Relaxed structures: P-3m1 SnS2(0001) on R-3m RbSmO2(0001)

2 cells of SnS2(0001) on 2 of RbSmO2(0001), with [11-20] along [11-20]; the film is strained by −2.5% and −2.5% in the plane and +3.1% along its normal. The learned potential PET-MAD placed the film on the substrate, for up to three pairs of terminations. DFT then relaxed up to 6 Å on each side of the interface, with the rest of the substrate held and the rest of the film rigid, and the same atoms of each slab alone.

The interface (12 O, 6 Rb, 16 S, 6 Sm and 8 Sn atoms), relaxed in r2SCAN+rVV10:
48
Lattice="-1.786 3.0935 0 -5.358 -3.0935 0 0 0 56" pbc="T T F"
Rb -3.702 -0.078 6.569
O -1.861 -1.074 8.38
O -5.316 -1.005 8.501
Sm -1.775 1.038 9.453
Sm -3.591 -2.072 9.589
O -0.042 -0.023 10.625
O -3.551 0.014 10.678
Rb -5.358 -1.031 12.711
Rb -1.786 -1.031 12.711
O -3.572 -2.062 14.784
O -1.786 1.031 14.784
Sm -3.572 0 15.963
Sm 0 0 15.963
O -5.358 -1.031 17.141
O -1.786 -1.031 17.141
Rb -3.572 -2.062 19.214
Rb -1.786 1.031 19.214
O -3.612 -0.02 21.214
O -5.322 -3.069 21.284
Sm -1.786 -1.028 22.366
Sm -5.377 -1.039 22.541
O -1.853 0.996 23.494
O -3.502 -2.017 23.615
Rb -3.465 0.072 25.487
S -3.484 -1.973 28.333
S -1.693 1.126 28.329
Sn -1.696 -0.938 29.842
Sn -5.272 -0.942 29.858
S -5.276 -3.006 31.339
S -3.482 0.093 31.331
S -3.477 -1.958 34.4
S -1.691 1.136 34.4
Sn -5.264 -0.924 35.901
Sn -1.692 -0.924 35.901
S -5.262 -2.986 37.398
S -3.476 0.107 37.398
S -3.477 -1.958 40.51
S -1.691 1.136 40.51
Sn -5.264 -0.924 42.011
Sn -1.692 -0.924 42.011
S -5.262 -2.986 43.508
S -3.476 0.107 43.508
S -3.474 -1.959 46.563
S -1.688 1.134 46.563
Sn -5.265 -0.929 48.062
Sn -1.693 -0.929 48.062
S -5.263 -2.991 49.557
S -3.478 0.103 49.557

The strained slab of P-3m1 SnS2(0001) alone (16 S and 8 Sn atoms), relaxed in r2SCAN+rVV10:
24
Lattice="-1.786 3.0935 0 -5.358 -3.0935 0 0 0 34.56" pbc="T T F"
S -3.495 -1.962 6.675
S -1.712 1.132 6.676
Sn -5.28 -0.93 8.172
Sn -1.71 -0.929 8.172
S -5.282 -2.995 9.669
S -3.496 0.101 9.668
S -3.503 -1.959 12.727
S -1.717 1.134 12.727
Sn -5.29 -0.926 14.228
Sn -1.718 -0.926 14.228
S -5.288 -2.988 15.725
S -3.502 0.105 15.725
S -3.503 -1.959 18.837
S -1.717 1.134 18.837
Sn -5.29 -0.926 20.338
Sn -1.718 -0.926 20.338
S -5.288 -2.988 21.835
S -3.502 0.105 21.835
S -3.5 -1.961 24.891
S -1.714 1.132 24.891
Sn -5.291 -0.931 26.389
Sn -1.719 -0.931 26.389
S -5.289 -2.993 27.885
S -3.503 0.101 27.885
